Relaxed structures: Cc Ga2Se3(010) on Fdd2 Au2O3(010)

2 cells of Ga2Se3(010) on 4 of Au2O3(010), with [101] along [001]; the film is strained by −1.0% and −2.8% in the plane and +1.7% along its normal. The learned potential PET-MAD placed the film on the substrate, for up to three pairs of terminations. DFT then relaxed up to 6 Å on each side of the interface, with the rest of the substrate held and the rest of the film rigid, and the same atoms of each slab alone.

The interface (56 Au, 32 Ga, 84 O and 48 Se atoms), relaxed in r2SCAN+rVV10:
220
Lattice="-7.6936 0 0 0 -10.5419 0 0 0 60.48" pbc="T T F"
O -4.677 -7.88 7.893
O -0.831 -7.88 7.893
O -6.601 -2.609 7.893
O -2.754 -2.609 7.893
Au -7.131 -9.151 8.407
Au -3.284 -9.151 8.407
Au -5.208 -3.88 8.407
Au -1.361 -3.88 8.407
O -3.851 -5.275 8.674
O -0.004 -5.275 8.674
O -5.774 -0.004 8.674
O -1.927 -0.004 8.674
Au -5.006 -6.694 9.412
Au -1.159 -6.694 9.412
Au -6.929 -1.423 9.412
Au -3.083 -1.423 9.412
O -6.367 -8.088 10.034
O -2.52 -8.088 10.034
O -4.443 -2.818 10.034
O -0.597 -2.818 10.034
O -5.314 -5.454 11.048
O -1.467 -5.454 11.048
O -7.237 -0.183 11.048
O -3.391 -0.183 11.048
Au -5.818 -9.307 11.532
Au -1.972 -9.307 11.532
Au -3.895 -4.036 11.532
Au -0.048 -4.036 11.532
O -4.562 -7.913 12.12
O -0.716 -7.913 12.12
O -6.486 -2.642 12.12
O -2.639 -2.642 12.12
Au -5.796 -6.505 12.692
Au -1.95 -6.505 12.692
Au -3.873 -1.234 12.692
Au -0.026 -1.234 12.692
O -5.288 -10.35 13.168
O -1.442 -10.35 13.168
O -7.212 -5.079 13.168
O -3.365 -5.079 13.168
O -6.25 -7.715 14.267
O -2.403 -7.715 14.267
O -4.327 -2.444 14.267
O -0.48 -2.444 14.267
Au -4.83 -9.141 14.738
Au -0.983 -9.141 14.738
Au -6.753 -3.87 14.738
Au -2.907 -3.87 14.738
O -5.51 -5.271 15.325
O -1.663 -5.271 15.325
O -7.433 0 15.325
O -3.586 0 15.325
Au -6.753 -6.672 15.913
Au -2.907 -6.672 15.913
Au -4.83 -1.401 15.913
Au -0.983 -1.401 15.913
O -4.327 -8.098 16.384
O -0.48 -8.098 16.384
O -6.25 -2.827 16.384
O -2.403 -2.827 16.384
O -7.212 -5.463 17.483
O -3.365 -5.463 17.483
O -5.288 -0.192 17.483
O -1.442 -0.192 17.483
Au -3.868 -9.307 17.953
Au -0.021 -9.307 17.953
Au -5.792 -4.037 17.953
Au -1.945 -4.037 17.953
O -6.472 -7.907 18.541
O -2.625 -7.907 18.541
O -4.548 -2.635 18.541
O -0.701 -2.635 18.541
Au -3.868 -6.505 19.128
Au -0.021 -6.505 19.128
Au -5.792 -1.234 19.128
Au -1.945 -1.234 19.128
O -7.212 -10.35 19.599
O -3.365 -10.35 19.599
O -5.288 -5.079 19.599
O -1.442 -5.079 19.599
O -4.327 -7.715 20.698
O -0.48 -7.715 20.698
O -6.25 -2.444 20.698
O -2.403 -2.444 20.698
Au -6.753 -9.141 21.169
Au -2.907 -9.141 21.169
Au -4.83 -3.87 21.169
Au -0.983 -3.87 21.169
O -7.433 -5.271 21.756
O -3.586 -5.271 21.756
O -5.51 0 21.756
O -1.663 0 21.756
Au -4.83 -6.672 22.344
Au -0.983 -6.672 22.344
Au -6.753 -1.401 22.344
Au -2.907 -1.401 22.344
O -6.25 -8.098 22.815
O -2.403 -8.098 22.815
O -4.327 -2.827 22.815
O -0.48 -2.827 22.815
O -5.288 -5.463 23.913
O -1.442 -5.463 23.913
O -7.212 -0.192 23.913
O -3.365 -0.192 23.913
Au -5.792 -9.309 24.368
Au -1.948 -9.296 24.406
Au -3.864 -4.052 24.373
Au -0.039 -4.03 24.389
O -2.608 -2.66 24.937
O -4.568 -7.899 24.969
O -0.705 -7.902 24.989
O -6.514 -2.615 24.966
Au -3.86 -1.263 25.503
Au -5.814 -6.501 25.558
Au -1.931 -6.507 25.582
Au -0.035 -1.205 25.566
O -5.281 -10.385 25.968
O -7.242 -5.066 26.031
O -3.367 -5.094 26.036
O -1.417 -10.305 26.08
O -4.35 -2.504 26.987
O -6.257 -7.706 27.121
O -0.502 -2.382 27.125
O -2.345 -7.724 27.169
Au -4.841 -9.178 27.542
Au -2.955 -3.867 27.587
Au -6.783 -3.801 27.605
Au -0.954 -9.134 27.69
O -3.555 -0.043 28.052
O -5.624 -5.246 28.169
O -7.388 -10.507 28.456
O -1.898 -5.262 28.536
Au -4.811 -1.46 28.694
Au -3.193 -6.79 28.825
Au -6.858 -6.642 28.797
Au -0.955 -1.458 28.902
O -4.486 -8.21 29.201
O -6.235 -2.772 29.207
O -2.387 -2.843 29.263
O -0.325 -8.193 29.383
Ga -7.021 -9.584 30.271
Ga -2.01 -4.339 30.359
Se -4.168 -5.48 30.633
Se -4.843 -0.111 30.677
Se -7.547 -5.323 30.778
Se -1.333 -0.238 30.968
Se -6.366 -8.34 32.543
Se -2.407 -8.25 32.572
Ga -4.404 -6.916 32.582
Se -6.366 -3.004 32.633
Ga -4.457 -1.506 32.637
Ga -0.446 -6.742 32.677
Se -2.585 -3.123 32.654
Ga -0.694 -1.682 32.791
Ga -2.565 -9.58 34.634
Se -4.332 -5.511 34.615
Se -4.522 -0.277 34.642
Se -0.768 -5.538 34.656
Ga -6.474 -4.342 34.672
Se -0.411 -0.188 34.682
Se -6.462 -8.201 36.58
Se -2.361 -8.101 36.56
Ga -4.504 -6.947 36.609
Se -2.615 -2.93 36.58
Se -6.208 -2.83 36.56
Ga -0.658 -1.676 36.609
Se -0.554 -5.655 38.482
Se -4.401 -0.384 38.482
Ga -6.315 -9.437 38.561
Ga -2.467 -9.436 38.606
Ga -6.314 -4.165 38.606
Ga -2.468 -4.166 38.561
Se -4.399 -5.657 38.687
Se -0.553 -0.386 38.687
Se -2.613 -8.204 40.589
Se -6.207 -8.101 40.606
Ga -0.659 -6.948 40.559
Se -6.46 -2.933 40.589
Se -2.361 -2.83 40.606
Ga -4.505 -1.677 40.559
Ga -6.428 -9.583 42.541
Se -4.539 -5.565 42.512
Se -0.438 -5.466 42.492
Ga -2.581 -4.312 42.541
Se -0.692 -0.294 42.512
Se -4.285 -0.195 42.492
Se -2.477 -8.291 44.414
Se -6.324 -3.02 44.414
Ga -4.392 -6.802 44.493
Ga -0.544 -6.801 44.538
Ga -4.391 -1.53 44.538
Ga -0.545 -1.531 44.493
Se -6.323 -8.293 44.619
Se -2.476 -3.022 44.619
Ga -2.582 -9.584 46.491
Se -0.69 -5.569 46.521
Se -4.284 -5.466 46.538
Ga -6.429 -4.313 46.491
Se -4.537 -0.297 46.521
Se -0.437 -0.195 46.538
Se -6.455 -8.214 48.436
Se -2.369 -8.102 48.425
Se -2.608 -2.943 48.436
Se -6.215 -2.831 48.425
Ga -4.516 -6.937 48.487
Ga -0.669 -1.666 48.487
Se -0.545 -5.636 50.248
Se -4.392 -0.365 50.248
Ga -2.453 -9.471 50.458
Ga -6.283 -9.367 50.477
Ga -6.3 -4.2 50.458
Ga -2.436 -4.096 50.477
Se -4.364 -5.644 50.551
Se -0.517 -0.373 50.551
Ga -0.522 -7.288 51.989
Ga -4.368 -2.017 51.989
Se -2.599 -8.184 52.44
Se -6.446 -2.913 52.44
Se -6.211 -8.246 52.579
Se -2.364 -2.975 52.579

The strained slab of Cc Ga2Se3(010) alone (32 Ga and 48 Se atoms), relaxed in r2SCAN+rVV10:
80
Lattice="-7.6936 0 0 0 -10.5419 0 0 0 35.84" pbc="T T F"
Se -0.446 -5.615 6.891
Se -4.292 -0.344 6.89
Se -4.529 -5.555 7.031
Se -0.681 -0.283 7.03
Ga -6.295 -9.931 7.483
Ga -2.45 -4.661 7.484
Se -2.447 -8.284 8.924
Se -6.293 -3.012 8.925
Ga -4.383 -6.842 9.013
Ga -0.518 -6.735 8.994
Ga -0.536 -1.57 9.013
Ga -4.364 -1.462 8.993
Se -6.323 -8.277 9.223
Se -2.476 -3.006 9.222
Ga -2.594 -9.579 10.987
Se -0.688 -5.582 11.037
Se -4.292 -5.469 11.044
Ga -6.441 -4.307 10.988
Se -4.535 -0.312 11.036
Se -0.444 -0.197 11.044
Se -2.358 -8.103 12.931
Se -6.205 -2.832 12.931
Se -6.459 -8.203 12.95
Ga -4.501 -6.95 12.98
Se -2.612 -2.932 12.95
Ga -0.654 -1.679 12.98
Ga -6.312 -9.439 14.931
Se -0.55 -5.657 14.852
Ga -2.465 -4.168 14.931
Se -4.397 -0.386 14.852
Ga -2.464 -9.438 14.977
Ga -6.311 -4.168 14.977
Se -4.396 -5.66 15.058
Se -0.549 -0.389 15.058
Ga -0.655 -6.95 16.929
Ga -4.502 -1.679 16.929
Se -2.61 -8.206 16.96
Se -6.204 -8.104 16.977
Se -6.457 -2.935 16.96
Se -2.357 -2.833 16.977
Ga -6.424 -9.585 18.912
Se -4.535 -5.567 18.883
Se -0.434 -5.468 18.863
Ga -2.578 -4.314 18.912
Se -0.688 -0.296 18.883
Se -4.281 -0.197 18.863
Se -2.474 -8.293 20.784
Se -6.32 -3.022 20.784
Ga -4.388 -6.804 20.863
Ga -0.541 -6.803 20.909
Ga -4.387 -1.532 20.909
Ga -0.541 -1.533 20.863
Se -6.319 -8.295 20.99
Se -2.473 -3.024 20.99
Ga -2.579 -9.586 22.861
Se -0.686 -5.571 22.892
Se -4.28 -5.468 22.909
Ga -6.425 -4.315 22.861
Se -4.533 -0.3 22.892
Se -0.434 -0.197 22.909
Se -6.451 -8.216 24.807
Se -2.365 -8.104 24.796
Se -2.604 -2.945 24.807
Se -6.212 -2.833 24.796
Ga -4.512 -6.939 24.857
Ga -0.665 -1.668 24.857
Se -0.541 -5.638 26.619
Se -4.388 -0.367 26.619
Ga -2.449 -9.473 26.828
Ga -6.279 -9.369 26.848
Ga -6.296 -4.202 26.828
Ga -2.432 -4.098 26.848
Se -4.361 -5.646 26.922
Se -0.514 -0.375 26.922
Ga -0.518 -7.29 28.36
Ga -4.365 -2.019 28.36
Se -2.596 -8.186 28.81
Se -6.443 -2.916 28.81
Se -6.207 -8.248 28.95
Se -2.361 -2.977 28.95
